Relaxed structures: Ima2 Ca2Ga2O5(010) on R3c BiAlO3(11-20)

1 cell of Ca2Ga2O5(010) on 2 of BiAlO3(11-20), with [001] along [1-10-1]; the film is strained by +4.3% and +0.7% in the plane and −2.1% along its normal. The learned potential PET-MAD placed the film on the substrate, for up to three pairs of terminations. DFT then relaxed up to 6 Å on each side of the interface, with the rest of the substrate held and the rest of the film rigid, and the same atoms of each slab alone.

The interface (28 Al, 28 Bi, 28 Ca, 28 Ga and 154 O atoms), relaxed in r2SCAN+rVV10:
266
Lattice="5.3878 0 0 0.1457 15.1867 0 0 0 50.4" pbc="T T F"
O 4.176 2.322 6.508
O 4.249 9.915 6.508
O 4.414 5.783 6.672
O 4.487 13.376 6.672
Bi 5.238 3.905 7.405
Bi 5.311 11.498 7.405
Bi 5.234 0.099 7.583
O 3.051 0.223 7.571
Bi 5.307 7.692 7.583
O 3.124 7.817 7.571
Al 3.121 2.039 7.971
Al 3.126 5.962 8.01
Al 3.193 9.633 7.971
Al 3.198 13.555 8.01
O 3.176 4.07 8.116
O 3.248 11.663 8.116
O 4.565 1.868 9.05
O 1.668 6.189 9.028
O 4.638 9.461 9.05
O 1.741 13.783 9.028
O 1.837 2.037 9.225
O 4.433 6.305 9.235
O 1.91 9.63 9.225
O 4.505 13.898 9.235
O 0.485 4.061 10.237
O 0.558 11.654 10.237
Al 0.309 2.127 10.446
Al 0.382 9.721 10.446
Bi 2.72 0.138 10.539
Bi 2.724 3.9 10.535
Al 0.368 5.93 10.451
Bi 2.792 7.731 10.539
Bi 2.797 11.493 10.535
Al 0.441 13.523 10.451
O 0.496 0.266 10.783
O 0.569 7.859 10.783
O 1.932 5.84 11.658
O 2.004 13.433 11.658
O 4.388 2.368 11.769
O 4.461 9.962 11.769
O 1.702 2.361 11.855
O 1.775 9.954 11.855
O 4.619 5.865 11.965
O 4.691 13.458 11.965
O 3.153 0.262 12.94
O 3.225 7.855 12.94
Bi 0.063 0.044 13.153
Al 3.023 2.116 13.153
Bi 0.099 3.841 13.153
Al 3.06 5.913 13.153
Bi 0.136 7.637 13.153
Al 3.096 9.71 13.153
Bi 0.172 11.434 13.153
Al 3.133 13.506 13.153
O 3.189 4.058 13.367
O 3.262 11.652 13.367
O 4.582 2.068 14.342
O 4.655 9.661 14.342
O 1.712 6.168 14.427
O 1.785 13.762 14.427
O 1.888 2.068 14.64
O 4.406 6.168 14.556
O 1.961 9.661 14.64
O 4.479 13.762 14.556
O 0.495 4.058 15.615
O 0.568 11.652 15.615
Bi 2.757 0.044 15.829
Al 0.33 2.116 15.829
Bi 2.793 3.841 15.829
Al 0.366 5.913 15.829
Bi 2.829 7.637 15.829
Al 0.402 9.71 15.829
Bi 2.866 11.434 15.829
Al 0.439 13.506 15.829
O 0.459 0.262 16.043
O 0.532 7.855 16.043
O 1.925 5.865 17.018
O 1.997 13.458 17.018
O 4.37 2.372 17.102
O 4.442 9.965 17.102
O 1.676 2.372 17.232
O 1.748 9.965 17.232
O 4.619 5.865 17.316
O 4.691 13.458 17.316
O 3.153 0.262 18.291
O 3.225 7.855 18.291
Bi 0.063 0.044 18.505
Al 3.023 2.116 18.505
Bi 0.099 3.841 18.505
Al 3.06 5.913 18.505
Bi 0.136 7.637 18.505
Al 3.096 9.71 18.505
Bi 0.172 11.434 18.505
Al 3.133 13.506 18.505
O 3.189 4.058 18.719
O 3.262 11.652 18.719
O 4.606 2.075 19.662
O 4.694 9.656 19.652
O 1.749 6.159 19.816
O 1.792 13.738 19.796
O 4.418 6.184 19.891
O 4.481 13.761 19.886
O 1.893 2.103 20.016
O 2.013 9.663 20.038
O 0.554 11.632 20.944
O 0.458 4.093 21.066
Bi 2.756 0 21.232
Al 0.325 2.089 21.16
Bi 2.781 3.823 21.209
Al 0.317 5.984 21.22
Bi 2.802 7.591 21.185
Al 0.389 9.696 21.198
Bi 2.85 11.428 21.162
Al 0.41 13.474 21.164
O 0.562 7.871 21.338
O 0.441 0.247 21.372
O 4.317 2.376 22.345
O 4.367 9.929 22.348
O 1.918 13.465 22.424
O 1.845 5.925 22.454
O 1.633 2.34 22.634
O 4.486 5.927 22.637
O 4.591 13.459 22.609
O 1.702 10.005 22.688
O 3.135 0.269 23.633
Bi 0.043 3.911 23.621
Al 3.246 9.718 23.734
Bi 0.208 15.154 23.788
Al 3.019 2.118 23.921
Al 3.04 5.859 23.901
Al 3.078 13.507 23.894
O 3.21 4.004 24.002
Bi 0.194 11.484 23.979
Bi 0.423 7.57 24.138
O 2.816 7.978 24.075
O 3.212 11.581 24.192
O 4.704 2.036 24.83
O 4.772 9.638 24.933
O 1.641 5.819 25.146
O 4.455 13.744 25.215
O 1.796 13.776 25.2
O 4.325 6.024 25.273
O 2.183 2.069 25.614
Ga 0.46 2.092 26.28
O 0.55 11.549 26.251
O 0.607 7.883 26.396
Ca 3.041 4.168 26.501
Ca 3.042 11.925 26.529
Ca 3.015 0.062 26.6
Ga 0.34 5.827 26.608
Ca 3 7.527 26.552
Ga 0.436 13.548 26.58
Ga 0.525 9.721 26.746
O 0.129 3.802 26.888
O 0.122 0.443 26.991
O 2.454 9.761 27.128
O 1.77 5.912 27.869
O 4.468 13.26 27.917
O 1.782 13.406 27.919
O 4.452 6.126 27.993
O 5.13 9.728 28.462
O 2.926 3.702 28.849
Ga 3.265 9.72 28.837
O 2.883 0.461 28.899
Ca 0.406 4.269 29.163
Ga 3.071 5.766 29.242
Ca 0.507 15.106 29.192
Ca 0.466 7.569 29.312
Ca 0.484 11.839 29.336
Ga 3.137 13.537 29.253
Ga 3.302 2.087 29.617
O 2.845 8.086 29.55
O 2.907 11.361 29.575
O 5.184 2.102 29.882
O 1.711 5.684 30.607
O 4.389 5.686 30.621
O 1.812 13.691 30.644
O 4.498 13.669 30.59
O 2.472 2.094 31.311
Ga 0.585 2.092 31.593
O 0.231 8.044 31.607
O 0.26 11.331 31.605
Ca 3.136 7.531 31.836
Ca 3.19 11.839 31.838
Ga 0.371 5.892 31.957
Ga 0.443 13.483 31.955
Ca 3.117 4.247 32.073
Ca 3.209 15.123 32.075
O 0.158 0.45 32.305
O 0.185 3.737 32.308
Ga 0.658 9.685 32.319
O 2.545 9.688 32.601
O 1.733 6.074 33.297
O 4.427 6.074 33.34
O 1.799 13.3 33.302
O 4.493 13.3 33.335
O 5.239 9.688 34.037
O 2.852 0.45 34.332
O 2.881 3.738 34.33
Ga 3.352 9.685 34.319
Ca 0.423 4.246 34.563
Ca 0.515 15.124 34.562
Ga 3.064 5.889 34.681
Ga 3.137 13.486 34.682
Ca 0.442 7.53 34.801
Ca 0.496 11.84 34.799
Ga 3.279 2.092 35.045
O 2.925 8.044 35.031
O 2.952 11.331 35.034
O 5.166 2.094 35.326
O 4.42 5.707 36.028
O 4.5 13.668 36.023
O 1.726 5.706 36.061
O 1.806 13.668 36.066
O 2.472 2.094 36.763
Ga 0.585 2.092 37.045
O 0.231 8.044 37.058
O 0.26 11.331 37.056
Ca 3.136 7.531 37.288
Ca 3.19 11.839 37.289
Ga 0.371 5.892 37.408
Ga 0.443 13.483 37.407
Ca 3.117 4.247 37.525
Ca 3.209 15.123 37.527
O 0.158 0.45 37.757
O 0.185 3.737 37.759
Ga 0.658 9.685 37.77
O 2.545 9.688 38.052
O 1.733 6.074 38.749
O 4.427 6.074 38.791
O 1.799 13.3 38.754
O 4.493 13.3 38.786
O 5.227 9.688 39.497
O 3.052 0.434 39.782
O 3.001 3.732 39.77
Ga 3.34 9.69 39.789
Ca 0.362 4.223 39.967
Ca 0.395 15.15 39.959
Ga 3.071 5.942 40.133
Ga 3.132 13.443 40.133
Ca 0.414 7.499 40.315
Ca 0.468 11.858 40.334
Ga 3.303 2.093 40.499
O 2.917 8.025 40.49
O 2.927 11.357 40.494
O 5.194 2.105 40.763
O 1.662 5.575 41.293
O 1.734 13.851 41.292
O 4.385 5.764 41.664
O 4.46 13.58 41.7
O 2.429 2.087 42.223
Ga 0.538 2.108 42.497
O 5.482 11.207 42.539
O 0.114 8.02 42.586
Ga 0.578 5.639 42.813
Ca 3.176 7.604 42.841
Ca 3.208 11.713 42.845
Ga 0.645 13.797 42.809
Ca 3.129 4.242 42.904
Ca 3.216 15.118 42.918
Ga 0.802 9.632 42.985
O 5.381 0.471 43.152
O 0.051 3.755 43.155
O 2.531 9.658 43.395
O 1.994 5.906 43.909
O 2.036 13.445 43.901

The strained slab of Ima2 Ca2Ga2O5(010) alone (28 Ca, 28 Ga and 70 O atoms), relaxed in r2SCAN+rVV10:
126
Lattice="5.3878 0 0 0.1457 15.1867 0 0 0 32" pbc="T T F"
O 1.912 5.842 6.801
O 2.054 13.499 6.79
O 2.428 2.031 7.271
O 0.129 11.375 7.546
O 5.436 8.076 7.564
Ga 0.708 1.966 7.69
Ca 3.173 11.828 7.74
Ca 3.106 4.09 7.818
Ca 3.107 7.521 7.755
Ca 3.23 15.175 7.847
Ga 0.532 6.222 7.882
Ga 0.622 13.306 7.885
O 0.052 0.327 8.072
O 5.354 3.506 8.163
Ga 0.584 9.724 8.185
O 2.477 9.677 8.452
O 4.327 5.94 8.89
O 4.39 13.343 8.992
O 1.591 6.212 9.429
O 1.669 13.225 9.432
O 5.236 9.709 9.92
O 2.823 0.447 10.186
O 2.827 3.758 10.181
Ga 3.346 9.688 10.172
Ca 0.376 4.242 10.322
Ca 0.495 15.092 10.404
Ga 3.031 5.821 10.544
Ga 3.131 13.531 10.541
Ca 0.308 7.574 10.725
Ca 0.433 11.807 10.709
Ga 3.26 2.098 10.889
O 3.097 8.021 10.874
O 3.007 11.319 10.905
O 5.146 2.091 11.183
O 4.482 5.699 11.77
O 4.553 13.653 11.8
O 1.795 5.703 12.024
O 1.869 13.688 12.019
O 2.474 2.091 12.621
Ga 0.587 2.088 12.904
O 0.233 8.04 12.917
O 0.262 11.328 12.915
Ca 3.139 7.527 13.146
Ca 3.192 11.836 13.148
Ga 0.373 5.889 13.267
Ga 0.445 13.479 13.266
Ca 3.119 4.244 13.384
Ca 3.211 15.12 13.386
O 0.161 0.447 13.616
O 0.188 3.734 13.618
Ga 0.66 9.682 13.629
O 2.547 9.684 13.911
O 1.735 6.071 14.608
O 1.801 13.297 14.613
O 4.495 13.297 14.646
O 4.429 6.071 14.65
O 5.241 9.685 15.347
O 2.854 0.447 15.643
O 2.883 3.735 15.641
Ga 3.354 9.682 15.629
Ca 0.425 4.243 15.874
Ca 0.517 15.121 15.872
Ga 3.066 5.886 15.991
Ga 3.14 13.482 15.993
Ca 0.444 7.526 16.111
Ca 0.498 11.837 16.109
O 2.927 8.04 16.342
O 2.954 11.327 16.344
Ga 3.281 2.088 16.355
O 5.168 2.091 16.637
O 4.422 5.704 17.338
O 4.502 13.664 17.333
O 1.728 5.703 17.371
O 1.808 13.665 17.376
O 2.474 2.091 18.073
Ga 0.587 2.088 18.355
O 0.233 8.04 18.368
O 0.262 11.328 18.366
Ca 3.139 7.527 18.598
Ca 3.192 11.836 18.599
Ga 0.373 5.889 18.718
Ga 0.445 13.479 18.717
Ca 3.119 4.244 18.835
Ca 3.211 15.12 18.837
O 0.161 0.447 19.067
O 0.188 3.734 19.07
Ga 0.66 9.682 19.081
O 2.547 9.684 19.362
O 1.735 6.071 20.059
O 4.429 6.071 20.102
O 1.801 13.297 20.064
O 4.495 13.297 20.097
O 5.229 9.685 20.808
O 3.054 0.431 21.093
O 3.003 3.728 21.08
Ga 3.342 9.687 21.1
Ca 0.364 4.22 21.277
Ca 0.398 15.147 21.269
Ga 3.073 5.939 21.443
Ga 3.134 13.44 21.443
Ca 0.417 7.496 21.626
Ca 0.47 11.854 21.644
Ga 3.305 2.09 21.809
O 2.919 8.022 21.8
O 2.93 11.354 21.804
O 5.196 2.102 22.073
O 1.664 5.572 22.604
O 1.736 13.848 22.603
O 4.387 5.761 22.974
O 4.462 13.576 23.011
O 2.431 2.083 23.534
Ga 0.541 2.104 23.807
O 5.485 11.204 23.849
O 0.117 8.017 23.896
Ga 0.58 5.636 24.123
Ga 0.647 13.793 24.119
Ca 3.132 4.239 24.214
Ca 3.178 7.601 24.151
Ca 3.21 11.71 24.155
Ca 3.218 15.115 24.228
Ga 0.804 9.629 24.296
O 5.383 0.468 24.462
O 0.053 3.751 24.465
O 2.533 9.655 24.706
O 1.996 5.902 25.219
O 2.038 13.441 25.211

The interface (28 Al, 28 Bi, 28 Ca, 28 Ga and 154 O atoms), relaxed in r2SCAN+rVV10:
266
Lattice="5.3878 0 0 0.1457 15.1867 0 0 0 50.4" pbc="T T F"
O 2.088 2.393 6.505
O 2.161 9.986 6.505
O 1.519 5.845 6.686
O 1.592 13.439 6.686
Bi 0.89 3.89 7.295
Bi 0.962 11.484 7.295
O 3.318 0.109 7.36
O 3.391 7.702 7.36
Bi 0.171 0.002 7.743
Bi 0.243 7.596 7.743
Al 3.016 1.836 7.891
Al 2.897 6.042 7.941
Al 3.089 9.429 7.891
Al 2.97 13.635 7.941
O 2.832 4.226 8.207
O 2.904 11.819 8.207
O 4.528 1.928 8.885
O 4.601 9.522 8.885
O 4.516 6.167 9.008
O 4.589 13.76 9.008
O 1.698 6.447 9.214
O 1.771 14.04 9.214
O 1.822 1.906 9.259
O 1.895 9.5 9.259
O 0.555 4.067 10.203
O 0.628 11.661 10.203
Al 0.255 2.152 10.375
Al 0.328 9.745 10.375
Bi 2.764 3.925 10.507
Al 0.34 5.932 10.459
Bi 2.837 11.519 10.507
Al 0.413 13.526 10.459
Bi 2.682 0.223 10.644
Bi 2.755 7.816 10.644
O 0.401 0.295 10.81
O 0.474 7.888 10.81
O 1.914 5.855 11.698
O 1.987 13.449 11.698
O 4.4 2.397 11.751
O 4.472 9.991 11.751
O 1.726 2.326 11.85
O 1.799 9.92 11.85
O 4.619 5.865 11.977
O 4.691 13.458 11.977
O 3.153 0.262 12.952
O 3.225 7.855 12.952
Bi 0.063 0.044 13.166
Al 3.023 2.116 13.166
Bi 0.099 3.841 13.166
Al 3.06 5.913 13.166
Bi 0.136 7.637 13.166
Al 3.096 9.71 13.166
Bi 0.172 11.434 13.166
Al 3.133 13.506 13.166
O 3.189 4.058 13.38
O 3.262 11.652 13.38
O 4.582 2.068 14.354
O 1.712 6.168 14.439
O 4.655 9.661 14.354
O 1.785 13.762 14.439
O 4.406 6.168 14.568
O 4.479 13.762 14.568
O 1.888 2.068 14.653
O 1.961 9.661 14.653
O 0.495 4.058 15.627
O 0.568 11.652 15.627
Bi 2.757 0.044 15.841
Al 0.33 2.116 15.841
Bi 2.793 3.841 15.841
Al 0.366 5.913 15.841
Bi 2.829 7.637 15.841
Al 0.402 9.71 15.841
Bi 2.866 11.434 15.841
Al 0.439 13.506 15.841
O 0.459 0.262 16.055
O 0.532 7.855 16.055
O 1.925 5.865 17.03
O 1.997 13.458 17.03
O 4.37 2.372 17.114
O 4.442 9.965 17.114
O 1.676 2.372 17.244
O 1.748 9.965 17.244
O 4.619 5.865 17.328
O 4.691 13.458 17.328
O 3.153 0.262 18.303
O 3.225 7.855 18.303
Bi 0.063 0.044 18.517
Al 3.023 2.116 18.517
Bi 0.099 3.841 18.517
Al 3.06 5.913 18.517
Bi 0.136 7.637 18.517
Al 3.096 9.71 18.517
Bi 0.172 11.434 18.517
Al 3.133 13.506 18.517
O 3.189 4.058 18.731
O 3.262 11.652 18.731
O 4.569 2.091 19.73
O 4.644 9.664 19.714
O 1.741 13.785 19.743
O 1.71 6.197 19.753
O 4.382 6.167 19.948
O 4.475 13.762 19.947
O 1.866 2.103 19.985
O 1.937 9.619 19.974
O 0.485 4.09 20.986
Bi 2.782 7.659 21.072
O 0.577 11.617 21.083
Bi 2.79 0.049 21.192
Al 0.324 2.182 21.222
Bi 2.816 3.793 21.177
Al 0.4 9.643 21.186
Al 0.464 13.502 21.19
Al 0.33 5.926 21.256
O 0.527 7.816 21.339
Bi 2.877 11.412 21.302
O 0.472 0.298 21.433
O 2.072 13.469 22.249
O 1.946 5.885 22.308
O 4.375 2.325 22.519
O 4.486 9.836 22.528
O 1.732 2.399 22.572
O 1.805 9.823 22.565
O 4.756 13.507 22.73
O 4.652 5.913 22.867
O 3.108 0.221 23.632
Bi 0.087 0.2 23.717
Al 2.899 5.909 23.812
Bi 0.151 11.419 23.767
O 3.23 11.671 23.821
Al 3.002 2.099 23.904
Al 3.065 9.736 23.939
Al 3.066 13.518 23.889
Bi 0.234 7.709 24.004
Bi 0.162 3.928 24.07
O 3.309 7.725 24.148
O 3.291 4.177 24.261
O 1.492 13.639 24.823
O 1.374 5.96 24.933
O 4.406 1.916 25.168
O 4.503 9.966 25.171
O 1.764 2.038 25.269
O 1.85 9.785 25.301
O 4.03 13.587 25.559
O 0.137 4.086 26.338
O 0.088 7.734 26.292
Ga 0.358 13.533 26.275
Ca 3.064 11.489 26.527
Ca 2.945 0.379 26.564
Ga 0.339 2.038 26.592
Ca 3.038 3.708 26.572
Ca 3.087 8.107 26.564
Ga 0.412 9.727 26.586
Ga 0.191 5.912 26.767
O 0.622 11.842 26.923
O 0.503 0.012 26.984
O 3.652 5.909 27.149
O 4.303 2.163 27.889
O 4.351 9.678 27.859
O 1.612 2.361 27.986
O 1.653 9.434 27.999
O 0.984 5.929 28.473
Ga 2.85 5.919 28.856
O 3.188 11.888 28.861
O 3.227 15.129 28.884
Ca 0.232 0.502 29.195
Ga 3.049 9.8 29.246
Ca 0.319 11.334 29.159
Ga 2.981 2.025 29.255
Ca 0.222 3.779 29.331
Ca 0.26 8.05 29.353
O 3.222 4.279 29.579
O 3.266 7.555 29.573
Ga 2.815 13.508 29.624
O 0.934 13.502 29.889
O 1.643 1.919 30.62
O 4.321 1.918 30.633
O 1.728 9.913 30.623
O 4.41 9.918 30.613
O 3.648 13.508 31.319
O 0.473 4.271 31.612
O 0.502 7.559 31.614
Ga 0.148 13.511 31.601
Ca 2.931 3.763 31.845
Ca 2.984 8.072 31.844
Ga 0.289 2.12 31.963
Ga 0.362 9.71 31.964
Ca 2.912 0.48 32.083
Ca 3.003 11.355 32.081
Ga 0.075 5.917 32.327
O 0.547 11.865 32.316
O 0.574 15.152 32.313
O 3.575 5.915 32.608
O 1.628 2.303 33.343
O 4.321 2.302 33.31
O 1.694 9.528 33.348
O 4.387 9.528 33.305
O 0.882 5.915 34.044
Ga 2.769 5.917 34.327
O 3.24 11.864 34.338
O 3.268 15.152 34.34
Ca 0.217 0.479 34.569
Ca 0.31 11.356 34.571
Ga 2.983 2.117 34.69
Ga 3.056 9.713 34.689
Ca 0.236 3.762 34.807
Ca 0.29 8.073 34.809
O 3.168 4.272 35.041
O 3.195 7.559 35.039
Ga 2.841 13.511 35.052
O 0.954 13.508 35.334
O 1.621 1.935 36.031
O 1.7 9.895 36.035
O 4.315 1.935 36.073
O 4.394 9.896 36.068
O 3.648 13.508 36.77
O 0.473 4.271 37.064
O 0.502 7.559 37.066
Ga 0.148 13.511 37.052
Ca 2.931 3.763 37.297
Ca 2.984 8.072 37.295
Ga 0.289 2.12 37.414
Ga 0.362 9.71 37.416
Ca 2.912 0.48 37.534
Ca 3.003 11.355 37.532
Ga 0.075 5.917 37.778
O 0.547 11.865 37.767
O 0.574 15.152 37.764
O 3.575 5.915 38.06
O 1.628 2.303 38.794
O 4.321 2.302 38.761
O 1.694 9.528 38.799
O 4.387 9.528 38.756
O 0.894 5.914 39.505
Ga 2.781 5.913 39.797
O 3.119 11.871 39.778
O 3.068 15.168 39.79
Ca 0.337 0.452 39.966
Ca 0.371 11.38 39.975
Ga 2.988 2.159 40.141
Ga 3.05 9.66 40.14
Ca 0.265 3.745 40.342
Ca 0.318 8.103 40.323
O 3.193 4.246 40.502
O 3.203 7.577 40.497
Ga 2.817 13.509 40.506
O 0.926 13.497 40.771
O 4.387 1.751 41.3
O 4.458 10.028 41.301
O 1.66 2.023 41.708
O 1.736 9.838 41.671
O 3.692 13.516 42.231
O 0.638 4.395 42.546
Ga 0.194 13.495 42.504
O 0.618 7.582 42.593
Ga 0.088 1.806 42.816
Ca 2.944 7.999 42.849
Ga 0.155 9.963 42.82
Ca 2.904 0.484 42.925
Ca 2.913 3.889 42.852
Ca 2.991 11.361 42.911
Ga 5.318 5.97 42.993
O 0.681 11.848 43.163
O 0.739 15.131 43.16
O 3.59 5.944 43.403
O 4.085 2.158 43.909
O 4.127 9.697 43.916

The interface (28 Al, 28 Bi, 28 Ca, 28 Ga and 154 O atoms), relaxed in r2SCAN+rVV10:
266
Lattice="5.3878 0 0 0.1457 15.1867 0 0 0 50.4" pbc="T T F"
O 4.513 5.861 6.551
O 4.586 13.454 6.551
O 1.227 2.212 6.706
O 1.3 9.806 6.706
O 3.182 0.384 7.423
O 3.254 7.977 7.423
Bi 5.332 0.047 7.452
Bi 5.405 7.64 7.452
Al 2.711 2.104 7.745
Bi 0.197 3.829 7.67
Al 2.784 9.697 7.745
Bi 0.27 11.422 7.67
O 3.005 3.985 7.766
Al 3.206 5.832 7.791
O 3.078 11.578 7.766
Al 3.279 13.426 7.791
O 4.566 2.132 8.785
O 1.723 6.189 8.831
O 4.638 9.725 8.785
O 1.796 13.782 8.831
O 4.385 6.183 9.149
O 4.458 13.777 9.149
O 1.884 2.035 9.332
O 1.957 9.628 9.332
O 0.515 4.073 10.098
O 0.588 11.667 10.098
Bi 2.764 0.033 10.345
Al 0.294 2.102 10.336
Al 0.363 5.932 10.347
Bi 2.837 7.627 10.345
Al 0.367 9.695 10.336
Al 0.436 13.525 10.347
Bi 2.787 3.825 10.416
Bi 2.86 11.419 10.416
O 0.445 0.254 10.594
O 0.518 7.848 10.594
O 1.926 5.852 11.525
O 1.999 13.445 11.525
O 4.35 2.374 11.614
O 4.423 9.967 11.614
O 1.647 2.416 11.812
O 1.72 10.009 11.812
O 4.619 5.865 11.851
O 4.691 13.458 11.851
O 3.153 0.262 12.826
O 3.225 7.855 12.826
Bi 0.063 0.044 13.04
Al 3.023 2.116 13.04
Bi 0.099 3.841 13.04
Al 3.06 5.913 13.04
Bi 0.136 7.637 13.04
Al 3.096 9.71 13.04
Bi 0.172 11.434 13.04
Al 3.133 13.506 13.04
O 3.189 4.058 13.254
O 3.262 11.652 13.254
O 4.582 2.068 14.228
O 4.655 9.661 14.228
O 1.712 6.168 14.313
O 1.785 13.762 14.313
O 4.406 6.168 14.442
O 4.479 13.762 14.442
O 1.888 2.068 14.527
O 1.961 9.661 14.527
O 0.495 4.058 15.501
O 0.568 11.652 15.501
Bi 2.757 0.044 15.715
Al 0.33 2.116 15.715
Bi 2.793 3.841 15.715
Al 0.366 5.913 15.715
Bi 2.829 7.637 15.715
Al 0.402 9.71 15.715
Bi 2.866 11.434 15.715
Al 0.439 13.506 15.715
O 0.459 0.262 15.929
O 0.532 7.855 15.929
O 1.925 5.865 16.904
O 1.997 13.458 16.904
O 4.37 2.372 16.988
O 4.442 9.965 16.988
O 1.676 2.372 17.118
O 1.748 9.965 17.118
O 4.619 5.865 17.202
O 4.691 13.458 17.202
O 3.153 0.262 18.177
O 3.225 7.855 18.177
Bi 0.063 0.044 18.391
Al 3.023 2.116 18.391
Bi 0.099 3.841 18.391
Al 3.06 5.913 18.391
Bi 0.136 7.637 18.391
Al 3.096 9.71 18.391
Bi 0.172 11.434 18.391
Al 3.133 13.506 18.391
O 3.189 4.058 18.605
O 3.262 11.652 18.605
O 4.606 2.075 19.548
O 4.694 9.656 19.538
O 1.749 6.157 19.703
O 1.793 13.737 19.683
O 4.418 6.184 19.777
O 4.48 13.76 19.773
O 1.892 2.102 19.902
O 2.012 9.664 19.924
O 0.557 11.632 20.831
Al 0.325 2.087 21.045
O 0.459 4.092 20.954
Bi 2.852 11.429 21.045
Al 0.411 13.473 21.049
Bi 2.758 0 21.116
Bi 2.782 3.823 21.092
Al 0.318 5.984 21.106
Bi 2.803 7.591 21.068
Al 0.39 9.696 21.083
O 0.562 7.871 21.222
O 0.441 0.247 21.255
O 4.317 2.375 22.23
O 4.369 9.93 22.235
O 1.847 5.925 22.339
O 1.92 13.465 22.308
O 1.632 2.339 22.52
O 4.486 5.927 22.522
O 4.59 13.458 22.493
O 1.703 10.004 22.572
O 3.136 0.268 23.518
Bi 0.044 3.91 23.504
Al 3.245 9.719 23.618
Bi 0.209 15.154 23.67
Al 3.019 2.117 23.803
Al 3.042 5.857 23.784
Al 3.079 13.507 23.777
O 3.209 4.004 23.884
Bi 0.195 11.482 23.859
Bi 0.427 7.569 24.019
O 2.815 7.98 23.961
O 3.212 11.581 24.076
O 4.704 2.035 24.713
O 4.774 9.637 24.819
O 1.641 5.818 25.029
O 4.456 13.744 25.098
O 1.798 13.776 25.085
O 4.325 6.023 25.157
O 2.183 2.069 25.497
O 0.549 11.548 26.135
Ga 0.46 2.092 26.163
O 0.607 7.881 26.28
Ca 3.042 4.167 26.381
Ca 3 7.528 26.432
Ca 3.042 11.924 26.41
Ca 3.015 0.062 26.48
Ga 0.34 5.827 26.49
Ga 0.436 13.546 26.461
Ga 0.524 9.72 26.627
O 0.129 3.802 26.771
O 0.122 0.442 26.873
O 2.452 9.76 27.011
O 1.77 5.912 27.753
O 4.468 13.259 27.8
O 1.78 13.405 27.803
O 4.452 6.125 27.877
O 5.128 9.727 28.344
O 2.926 3.702 28.732
Ga 3.264 9.719 28.719
O 2.882 0.459 28.782
Ca 0.405 4.268 29.044
Ga 3.07 5.764 29.124
Ga 3.136 13.537 29.135
Ca 0.507 15.105 29.073
Ca 0.467 7.57 29.191
Ca 0.483 11.837 29.215
O 2.845 8.086 29.435
Ga 3.302 2.086 29.498
O 2.907 11.361 29.459
O 5.183 2.101 29.764
O 1.71 5.683 30.491
O 4.387 5.685 30.505
O 1.812 13.691 30.528
O 4.496 13.669 30.473
O 2.471 2.094 31.193
Ga 0.584 2.091 31.475
O 0.23 8.043 31.488
O 0.259 11.331 31.486
Ca 3.135 7.53 31.718
Ca 3.189 11.839 31.72
Ga 0.37 5.891 31.838
Ga 0.442 13.482 31.837
Ca 3.116 4.246 31.955
Ca 3.208 15.122 31.957
O 0.158 0.449 32.187
O 0.185 3.736 32.19
Ga 0.657 9.684 32.201
O 2.544 9.687 32.483
O 1.732 6.073 33.179
O 4.426 6.074 33.222
O 1.798 13.299 33.184
O 4.492 13.299 33.217
O 5.238 9.687 33.919
O 2.851 0.449 34.214
O 2.88 3.737 34.212
Ga 3.351 9.684 34.201
Ca 0.422 4.245 34.445
Ca 0.514 15.123 34.444
Ga 3.063 5.888 34.563
Ga 3.136 13.485 34.564
Ca 0.441 7.529 34.683
Ca 0.495 11.839 34.681
Ga 3.278 2.091 34.927
O 2.924 8.043 34.913
O 2.951 11.33 34.916
O 5.165 2.093 35.208
O 1.725 5.706 35.943
O 4.419 5.706 35.91
O 1.805 13.667 35.948
O 4.499 13.667 35.905
O 2.471 2.094 36.644
Ga 0.584 2.091 36.926
O 0.23 8.043 36.94
O 0.259 11.331 36.938
Ca 3.135 7.53 37.169
Ca 3.189 11.839 37.171
Ga 0.37 5.891 37.29
Ga 0.442 13.482 37.288
Ca 3.116 4.246 37.407
Ca 3.208 15.122 37.408
O 0.158 0.449 37.639
O 0.185 3.736 37.641
Ga 0.657 9.684 37.652
O 2.544 9.687 37.934
O 1.732 6.073 38.63
O 1.798 13.299 38.635
O 4.426 6.074 38.673
O 4.492 13.299 38.668
O 5.252 9.686 39.365
Ga 3.373 9.674 39.648
O 2.757 0.519 39.655
O 2.836 3.765 39.668
Ca 0.453 4.215 39.847
Ca 0.559 15.166 39.845
Ga 3.072 5.919 40.03
Ga 3.129 13.375 40.023
Ca 0.427 7.511 40.144
Ca 0.473 11.86 40.155
O 2.961 8.012 40.335
O 3.006 11.353 40.336
Ga 3.312 2.12 40.359
O 5.207 2.098 40.609
O 4.506 5.582 41.176
O 4.521 13.869 41.159
O 1.843 13.484 41.632
O 1.85 5.814 41.715
O 2.633 2.147 42.119
Ga 0.724 2.11 42.294
O 0.145 8.139 42.291
O 0.141 11.25 42.305
Ga 0.256 5.662 42.692
Ca 3.329 7.661 42.705
Ca 3.344 11.717 42.725
Ga 0.264 13.751 42.667
Ga 0.872 9.691 42.757
Ca 3.11 15.101 42.791
Ca 3.221 4.27 42.895
O 0.576 0.423 42.962
O 0.351 3.732 43.005
O 2.553 9.693 43.319
O 4.296 13.479 43.819
O 4.315 5.985 43.863
